Relaxed structures: Im-3m Li(110) on Pm-3m PaIr3(110)

8 cells of Li(110) on 3 of PaIr3(110), with [001] along [1-11]; the film is strained by +0.9% and +0.9% in the plane and −0.7% along its normal. The learned potential PET-MAD placed the film on the substrate, for up to three pairs of terminations. DFT then relaxed up to 6 Å on each side of the interface, with the rest of the substrate held and the rest of the film rigid, and the same atoms of each slab alone.

The interface (45 Ir, 40 Li and 15 Pa atoms), relaxed in r2SCAN+rVV10:
100
Lattice="4.0493 5.7266 0 -8.0986 5.7266 0 0 0 38.4" pbc="T T F"
Pa -0.007 2.854 7.436
Pa -4.056 8.58 7.436
Pa -0.007 8.58 7.436
Ir -4.052 5.715 7.513
Ir -0.003 5.715 7.513
Ir -4.052 11.442 7.513
Ir -2.027 1.473 8.714
Ir -2.029 4.236 8.713
Ir 2.02 4.236 8.713
Ir -6.076 7.2 8.714
Ir -2.027 7.2 8.714
Ir -2.029 9.962 8.713
Pa -4.054 5.719 10.238
Pa -0.005 5.719 10.238
Pa 4.044 5.719 10.238
Ir -0.001 2.858 10.251
Ir -4.05 8.585 10.251
Ir -0.001 8.585 10.251
Ir -2.025 4.291 11.701
Ir 2.025 4.291 11.701
Ir -6.075 7.157 11.699
Ir -2.025 7.157 11.699
Ir 2.024 7.157 11.699
Ir -2.025 10.018 11.701
Ir 0 0 13.147
Pa -4.049 2.863 13.147
Pa 0 2.863 13.147
Ir -4.049 5.727 13.147
Ir 0 5.727 13.147
Pa -4.049 8.59 13.147
Ir -2.025 1.432 14.578
Ir -6.074 4.295 14.578
Ir -2.025 4.295 14.578
Ir 2.025 4.295 14.578
Ir -6.074 7.158 14.578
Ir -2.025 7.158 14.578
Ir -4.049 2.865 16.009
Ir 0.005 2.861 16.015
Pa -8.095 5.723 16.006
Pa -4.054 5.731 16.001
Pa 0.003 5.725 15.998
Ir -4.05 8.591 16.029
Ir -2.017 1.442 17.39
Ir -2.025 4.289 17.39
Ir 2.031 4.273 17.402
Ir -6.067 7.177 17.405
Ir -2.025 7.175 17.393
Ir -2.032 10.006 17.402
Ir -4.038 5.741 18.782
Ir 0.002 5.724 18.769
Ir -4.052 11.441 18.799
Pa -4.04 2.863 18.923
Pa -0.001 2.869 18.946
Pa -4.043 8.588 19.032
Ir -2.041 4.315 20.223
Ir -6.036 4.351 20.207
Ir 2.018 4.39 20.183
Ir -6.114 7.081 20.177
Ir -1.979 7.082 20.196
Ir 2.049 7.131 20.212
Li 0.1 5.717 21.241
Li -4.156 5.857 21.257
Li -3.973 11.353 21.36
Li -3.932 2.873 21.782
Li -0.41 2.923 21.847
Li -2.838 8.511 22.064
Li -5.675 8.598 22.146
Li -2.019 5.662 22.465
Li 2.056 6.559 22.924
Li -5.616 4.777 23.303
Li 0.953 1.44 24.042
Li -2.374 3.617 24.062
Li 0.518 4.476 24.073
Li -3.937 7.015 24.214
Li -0.875 7.398 24.182
Li -4.475 10.019 24.195
Li -3.701 2.825 26.495
Li -0.664 2.825 26.495
Li -7.75 5.689 26.495
Li -4.713 5.689 26.495
Li -1.676 5.689 26.495
Li 1.361 5.689 26.495
Li -5.726 8.552 26.495
Li -2.689 8.552 26.495
Li -1.671 1.396 28.899
Li -5.721 4.26 28.899
Li -2.684 4.26 28.899
Li 0.353 4.26 28.899
Li -6.733 7.123 28.899
Li -3.696 7.123 28.899
Li -0.659 7.123 28.899
Li -4.708 9.986 28.899
Li -3.709 2.841 31.25
Li -0.672 2.841 31.25
Li -7.759 5.704 31.25
Li -4.722 5.704 31.25
Li -1.685 5.704 31.25
Li 1.352 5.704 31.25
Li -5.734 8.568 31.25
Li -2.697 8.568 31.25

The strained slab of Im-3m Li(110) alone (40 Li atoms), relaxed in r2SCAN+rVV10:
40
Lattice="4.0493 5.7266 0 -8.0986 5.7266 0 0 0 23.04" pbc="T T F"
Li -3.638 2.831 6.768
Li -0.601 2.831 6.768
Li -7.687 5.694 6.768
Li -4.65 5.694 6.768
Li -1.613 5.694 6.768
Li 1.424 5.694 6.768
Li -5.663 8.558 6.768
Li -2.626 8.558 6.768
Li -1.601 1.387 9.117
Li -5.651 4.25 9.117
Li -2.614 4.25 9.117
Li 0.423 4.25 9.117
Li -6.663 7.113 9.117
Li -3.626 7.113 9.117
Li -0.589 7.113 9.117
Li -4.638 9.977 9.117
Li -3.628 2.814 11.517
Li -0.591 2.814 11.517
Li -7.678 5.677 11.517
Li -4.641 5.677 11.517
Li -1.604 5.677 11.517
Li 1.433 5.677 11.517
Li -5.653 8.54 11.517
Li -2.616 8.54 11.517
Li -1.599 1.385 13.921
Li -5.648 4.248 13.921
Li -2.611 4.248 13.921
Li 0.426 4.248 13.921
Li -6.66 7.111 13.921
Li -3.623 7.111 13.921
Li -0.586 7.111 13.921
Li -4.636 9.975 13.921
Li -3.637 2.829 16.272
Li -0.6 2.829 16.272
Li -7.686 5.693 16.272
Li -4.649 5.693 16.272
Li -1.612 5.693 16.272
Li 1.425 5.693 16.272
Li -5.661 8.556 16.272
Li -2.624 8.556 16.272

The interface (45 Ir, 40 Li and 15 Pa atoms), relaxed in r2SCAN+rVV10:
100
Lattice="4.0493 5.7266 0 -8.0986 5.7266 0 0 0 38.4" pbc="T T F"
Ir -6.082 4.321 7.138
Ir -2.033 4.321 7.138
Ir 2.017 4.321 7.138
Pa -0.002 0.151 8.037
Pa -4.051 5.878 8.037
Pa -0.002 5.878 8.037
Ir -4.053 2.922 8.361
Ir -0.003 2.922 8.361
Ir -4.053 8.649 8.361
Ir -6.075 7.146 9.637
Ir -2.026 7.146 9.637
Ir 2.024 7.146 9.637
Ir -6.074 4.377 9.729
Ir -2.025 4.377 9.729
Ir 2.025 4.377 9.729
Ir 0 0.007 11.083
Pa -0.002 2.847 11.118
Ir -4.05 5.734 11.083
Ir 0 5.734 11.083
Pa -4.051 8.574 11.118
Pa -0.002 8.574 11.118
Ir -2.025 1.432 12.565
Ir -6.074 4.295 12.565
Ir -2.025 4.295 12.565
Ir 2.025 4.295 12.565
Ir -6.074 7.158 12.565
Ir -2.025 7.158 12.565
Pa 0 0 13.997
Ir -4.049 2.863 13.997
Ir 0 2.863 13.997
Pa -4.049 5.727 13.997
Pa 0 5.727 13.997
Ir -4.049 8.59 13.997
Ir -2.025 1.432 15.428
Ir -6.074 4.295 15.428
Ir -2.025 4.295 15.428
Ir 2.025 4.295 15.428
Ir -6.074 7.158 15.428
Ir -2.025 7.158 15.428
Ir -0.003 0.026 16.859
Pa -4.049 2.877 16.874
Pa 0.002 2.876 16.874
Ir -4.052 5.753 16.854
Ir -0.001 5.752 16.855
Pa -4.049 8.605 16.877
Ir -2.022 1.462 18.313
Ir -6.076 4.317 18.291
Ir -2.025 4.319 18.285
Ir 2.022 4.317 18.29
Ir -6.075 7.188 18.311
Ir -2.023 7.188 18.31
Pa -0.01 0.034 19.741
Ir -4.046 2.888 19.671
Ir -0.016 2.9 19.676
Pa -4.052 5.751 19.715
Pa 0.001 5.756 19.726
Ir -4.053 8.628 19.678
Ir -6.105 4.587 21.119
Ir -2.052 4.564 21.108
Ir 2.002 4.564 21.109
Li -6.084 7.618 21.124
Li -2.052 7.632 21.135
Li -2.037 1.844 21.294
Li -4.093 3.393 22.139
Li 0.017 3.413 22.156
Li -4.08 9.146 22.18
Li -4.079 6.037 22.619
Li -7.896 5.969 22.735
Li -0.225 6.035 22.668
Li 1.911 4.958 23.878
Li -5.918 4.694 23.967
Li -2.127 4.691 23.954
Li -2.546 7.715 24.243
Li -5.883 7.85 24.152
Li -0.869 2.149 24.469
Li 0.327 7.91 24.612
Li -2.759 3.529 26.706
Li 0.278 3.529 26.706
Li -6.809 6.392 26.706
Li -3.772 6.392 26.706
Li -0.735 6.392 26.706
Li 2.302 6.392 26.706
Li -4.784 9.255 26.706
Li -1.747 9.255 26.706
Li -0.73 2.099 29.111
Li -4.779 4.963 29.111
Li -1.742 4.963 29.111
Li 1.295 4.963 29.111
Li -5.791 7.826 29.111
Li -2.754 7.826 29.111
Li 0.283 7.826 29.111
Li -3.767 10.689 29.111
Li -2.768 3.544 31.462
Li 0.269 3.544 31.462
Li -6.817 6.407 31.462
Li -3.78 6.407 31.462
Li -0.743 6.407 31.462
Li 2.294 6.407 31.462
Li -4.792 9.271 31.462
Li -1.755 9.271 31.462

The interface (45 Ir, 40 Li and 15 Pa atoms), relaxed in r2SCAN+rVV10:
100
Lattice="4.0493 5.7266 0 -8.0986 5.7266 0 0 0 38.4" pbc="T T F"
Ir -2.028 1.506 7.239
Ir -2.021 4.211 7.24
Ir 2.028 4.211 7.24
Ir -6.078 7.233 7.239
Ir -2.028 7.233 7.239
Ir -2.021 9.938 7.24
Pa -4.052 5.721 8.292
Pa -0.003 5.721 8.292
Pa -4.052 11.447 8.292
Ir -4.048 2.861 8.529
Ir 0.001 2.862 8.529
Ir -4.048 8.588 8.529
Ir -6.076 4.316 9.931
Ir -2.026 4.316 9.931
Ir 2.023 4.316 9.931
Ir -6.074 7.131 9.93
Ir -2.025 7.131 9.93
Ir 2.024 7.131 9.93
Ir 0 0 11.331
Pa -0.002 2.86 11.335
Ir -4.049 5.727 11.331
Ir 0 5.727 11.331
Pa -4.051 8.586 11.335
Pa -0.002 8.586 11.335
Ir -2.025 1.432 12.784
Ir -6.074 4.295 12.784
Ir -2.025 4.295 12.784
Ir 2.025 4.295 12.784
Ir -6.074 7.158 12.784
Ir -2.025 7.158 12.784
Pa 0 0 14.216
Ir -4.049 2.863 14.216
Ir 0 2.863 14.216
Pa -4.049 5.727 14.216
Pa 0 5.727 14.216
Ir -4.049 8.59 14.216
Ir -6.073 4.303 15.641
Ir -2.023 4.303 15.643
Ir 2.023 4.304 15.642
Ir -6.076 7.151 15.643
Ir -2.025 7.15 15.641
Ir 2.025 7.15 15.643
Ir 0 0.003 17.067
Pa -4.047 2.861 17.07
Pa -0.002 2.865 17.085
Ir -4.05 5.727 17.064
Ir -0.001 5.726 17.069
Pa -4.051 8.592 17.068
Ir -6.072 4.314 18.608
Ir -2.024 4.31 18.622
Ir 2.027 4.319 18.612
Ir -6.079 7.147 18.618
Ir -2.027 7.136 18.605
Ir 2.022 7.138 18.616
Pa -4.054 5.729 19.845
Pa 0.002 0.005 19.863
Ir 0 2.872 19.9
Pa 0 5.722 19.872
Ir -4.048 8.6 19.858
Ir -0.003 8.578 19.863
Li -1.982 1.7 21.279
Li 2.019 4.035 21.271
Li -2.056 4.079 21.331
Li -6.083 7.386 21.33
Li -2.082 7.387 21.261
Li -1.975 9.812 21.29
Li -0.053 8.417 22.399
Li -4.008 8.687 22.389
Li -0.006 2.945 22.684
Li -4.176 5.72 23.593
Li -7.331 5.778 23.717
Li 1.843 5.732 23.781
Li -1.119 5.788 23.799
Li -2.414 2.908 24.38
Li -5.695 8.606 24.385
Li -2.056 8.68 24.368
Li -1.081 1.475 26.625
Li -5.131 4.338 26.625
Li -2.094 4.338 26.625
Li 0.943 4.338 26.625
Li -6.143 7.201 26.625
Li -3.106 7.201 26.625
Li -0.069 7.201 26.625
Li -4.118 10.065 26.625
Li -3.101 2.909 29.03
Li -0.064 2.909 29.03
Li -7.15 5.772 29.03
Li -4.113 5.772 29.03
Li -1.076 5.772 29.03
Li 1.96 5.772 29.03
Li -5.126 8.635 29.03
Li -2.089 8.635 29.03
Li -1.09 1.49 31.381
Li -5.139 4.354 31.381
Li -2.102 4.354 31.381
Li 0.935 4.354 31.381
Li -6.151 7.217 31.381
Li -3.114 7.217 31.381
Li -0.077 7.217 31.381
Li -4.127 10.08 31.381

The slab of Pm-3m PaIr3(110) alone (45 Ir and 15 Pa atoms), relaxed in r2SCAN+rVV10:
60
Lattice="4.0493 5.7266 0 -8.0986 5.7266 0 0 0 25.92" pbc="T T F"
Ir -2.028 1.506 6.611
Ir -2.021 4.211 6.612
Ir 2.028 4.211 6.612
Ir -6.078 7.233 6.611
Ir -2.028 7.233 6.611
Ir -2.021 9.938 6.612
Pa -4.052 5.721 7.663
Pa -0.003 5.721 7.663
Pa -4.052 11.447 7.663
Ir -4.048 2.861 7.901
Ir 0.001 2.862 7.901
Ir -4.048 8.588 7.901
Ir -6.076 4.316 9.303
Ir -2.026 4.316 9.303
Ir 2.023 4.316 9.303
Ir -6.074 7.131 9.302
Ir -2.025 7.131 9.302
Ir 2.024 7.131 9.302
Ir 0 0 10.703
Pa -0.002 2.86 10.707
Ir -4.049 5.727 10.703
Ir 0 5.727 10.703
Pa -4.051 8.586 10.707
Pa -0.002 8.586 10.707
Ir -2.025 1.432 12.156
Ir -6.074 4.295 12.156
Ir -2.025 4.295 12.156
Ir 2.025 4.295 12.156
Ir -6.074 7.158 12.156
Ir -2.025 7.158 12.156
Pa 0 0 13.588
Ir -4.049 2.863 13.588
Ir 0 2.863 13.588
Pa -4.049 5.727 13.588
Pa 0 5.727 13.588
Ir -4.049 8.59 13.588
Ir -6.074 4.306 15.004
Ir -2.025 4.306 15.004
Ir 2.025 4.306 15.004
Ir -6.074 7.148 15.004
Ir -2.025 7.148 15.004
Ir 2.024 7.148 15.004
Pa -4.05 2.863 16.443
Pa 0 2.863 16.443
Pa -4.05 8.59 16.443
Ir 0 0 16.451
Ir -4.049 5.727 16.451
Ir 0 5.727 16.451
Ir -6.075 4.327 18
Ir -2.025 4.327 18
Ir 2.024 4.327 18
Ir -6.074 7.126 18
Ir -2.025 7.126 18
Ir 2.025 7.126 18
Ir -4.05 2.863 19.112
Ir 0 2.864 19.112
Ir -4.05 8.59 19.112
Pa 0 0 19.245
Pa -4.05 5.727 19.245
Pa 0 5.727 19.245
